Relaxed surfaces of Ru2GaGe (Fm-3m)

Miller indices refer to the conventional cell with roughly a = 6.0 Å. A slab's termination, or an adsorbate's site, needn't be the most stable one. Unless it was free, the lattice is the bulk crystal's, which may come from another functional.

A (110) slab (4 Ga, 4 Ge and 8 Ru atoms), relaxed in RPBE:
16
Lattice="4.3072 0 0 0 6.0913 0 0 0 20.8808" pbc="T T F"
Ga 0 0 7.024
Ge 0 3.046 7.202
Ru 2.154 1.522 7.298
Ru 2.154 4.57 7.298
Ge 2.154 0 9.33
Ga 2.154 3.046 9.345
Ru 0 1.534 9.439
Ru 0 4.558 9.439
Ru 2.154 1.512 11.442
Ru 2.154 4.579 11.442
Ga 0 0 11.536
Ge 0 3.046 11.551
Ru 0 1.524 13.583
Ru 0 4.567 13.583
Ge 2.154 0 13.679
Ga 2.154 3.046 13.857

A (110) slab with H added as an adsorbate (8 Ga, 8 Ge, 1 H and 16 Ru atoms), relaxed in RPBE with the first 16 atoms held:
33
Lattice="4.3072 6.0913 0 -4.3072 6.0913 0 0 0 20.8808" pbc="T T F"
Ga 0 0 5.774
Ga 0 6.091 5.774
Ge 0 3.046 5.952
Ru -2.154 4.57 6.048
Ru 2.154 4.57 6.048
Ru -2.154 7.613 6.048
Ru 2.154 7.613 6.048
Ge 0 9.137 5.952
Ga -2.154 3.046 8.095
Ga 2.154 3.046 8.095
Ge -2.154 6.091 8.08
Ge 2.154 6.091 8.08
Ru 0 1.534 8.189
Ru 0 4.558 8.189
Ru 0 7.625 8.189
Ru 0 10.649 8.189
Ru -2.131 4.58 10.207
Ru 2.13 4.58 10.208
Ru -2.154 7.602 10.192
Ru 2.154 7.602 10.191
Ge 0.001 3.022 10.307
Ga 0 6.104 10.281
Ge 0 9.129 10.301
Ga 0 12.172 10.281
Ru 0 1.488 12.33
Ru 0.001 7.613 12.335
Ru -0.001 10.639 12.315
Ru -0.001 4.546 12.388
Ge -2.15 6.079 12.447
Ge 2.149 6.078 12.448
Ga -2.144 3.046 12.633
Ga 2.144 3.047 12.634
H -0.006 4.409 14.007

A (110) slab with H added as an adsorbate (8 Ga, 8 Ge, 1 H and 16 Ru atoms), relaxed in RPBE with the first 16 atoms held:
33
Lattice="4.3072 6.0913 0 -4.3072 6.0913 0 0 0 20.8808" pbc="T T F"
Ga 0 0 5.774
Ga 0 6.091 5.774
Ge 0 3.046 5.952
Ru -2.154 4.57 6.048
Ru 2.154 4.57 6.048
Ru -2.154 7.613 6.048
Ru 2.154 7.613 6.048
Ge 0 9.137 5.952
Ga -2.154 3.046 8.095
Ga 2.154 3.046 8.095
Ge -2.154 6.091 8.08
Ge 2.154 6.091 8.08
Ru 0 1.534 8.189
Ru 0 4.558 8.189
Ru 0 7.625 8.189
Ru 0 10.649 8.189
Ru -2.147 4.584 10.202
Ru 2.147 4.585 10.201
Ru -2.16 7.597 10.201
Ru 2.16 7.598 10.202
Ga 0 0.011 10.279
Ge 0 3.046 10.303
Ga 0 6.081 10.279
Ge -0.001 9.137 10.299
Ru -0.001 7.558 12.323
Ru -0.001 10.716 12.323
Ru 0.001 1.585 12.382
Ru 0.001 4.506 12.382
Ge -2.154 6.091 12.485
Ge 2.154 6.092 12.485
Ga -2.082 9.137 12.549
Ga 2.081 9.137 12.546
H -0.019 3.046 13.487

A (110) slab with S added as an adsorbate (8 Ga, 8 Ge, 16 Ru and 1 S atoms), relaxed in RPBE with the first 16 atoms held:
33
Lattice="4.3072 6.0913 0 -4.3072 6.0913 0 0 0 20.8808" pbc="T T F"
Ga 0 0 5.774
Ga 0 6.091 5.774
Ge 0 3.046 5.952
Ru -2.154 4.57 6.048
Ru 2.154 4.57 6.048
Ru -2.154 7.613 6.048
Ru 2.154 7.613 6.048
Ge 0 9.137 5.952
Ga -2.154 3.046 8.095
Ga 2.154 3.046 8.095
Ge -2.154 6.091 8.08
Ge 2.154 6.091 8.08
Ru 0 1.534 8.189
Ru 0 4.558 8.189
Ru 0 7.625 8.189
Ru 0 10.649 8.189
Ru 2.168 4.583 10.176
Ga -0.008 6.094 10.245
Ga 4.299 6.089 10.245
Ru -2.14 7.6 10.176
Ge 0.008 3.046 10.289
Ru -2.185 4.525 10.318
Ru 2.122 7.658 10.318
Ge -0.019 9.137 10.319
Ru 0.077 1.422 12.311
Ru 0.077 4.67 12.311
Ru -0.123 7.608 12.406
Ru -0.124 10.666 12.406
Ga 2.057 3.046 12.548
Ge -2.14 6.026 12.466
Ge 2.167 6.156 12.466
Ga -1.844 3.046 12.689
S 0.576 9.137 14.043

A (110) slab with S added as an adsorbate (8 Ga, 8 Ge, 16 Ru and 1 S atoms), relaxed in RPBE with the first 16 atoms held:
33
Lattice="4.3072 6.0913 0 -4.3072 6.0913 0 0 0 20.8808" pbc="T T F"
Ga 0 0 5.774
Ga 0 6.091 5.774
Ge 0 3.046 5.952
Ru -2.154 4.57 6.048
Ru 2.154 4.57 6.048
Ru -2.154 7.613 6.048
Ru 2.154 7.613 6.048
Ge 0 9.137 5.952
Ga -2.154 3.046 8.095
Ga 2.154 3.046 8.095
Ge -2.154 6.091 8.08
Ge 2.154 6.091 8.08
Ru 0 1.534 8.189
Ru 0 4.558 8.189
Ru 0 7.625 8.189
Ru 0 10.649 8.189
Ge 0 3.049 10.244
Ru 2.181 4.583 10.181
Ru 2.181 7.599 10.181
Ge 0 9.134 10.244
Ru -2.186 4.604 10.312
Ga -4.303 6.091 10.327
Ga 0.019 6.091 10.254
Ru -2.186 7.579 10.312
Ru 0.073 4.471 12.303
Ru 0.073 7.712 12.303
Ru -0.191 1.572 12.412
Ge -1.806 6.091 12.437
Ge 2.039 6.091 12.364
Ru -0.191 10.611 12.412
Ga -2.192 3.177 12.651
Ga -2.192 9.005 12.651
S -3.631 6.091 13.896
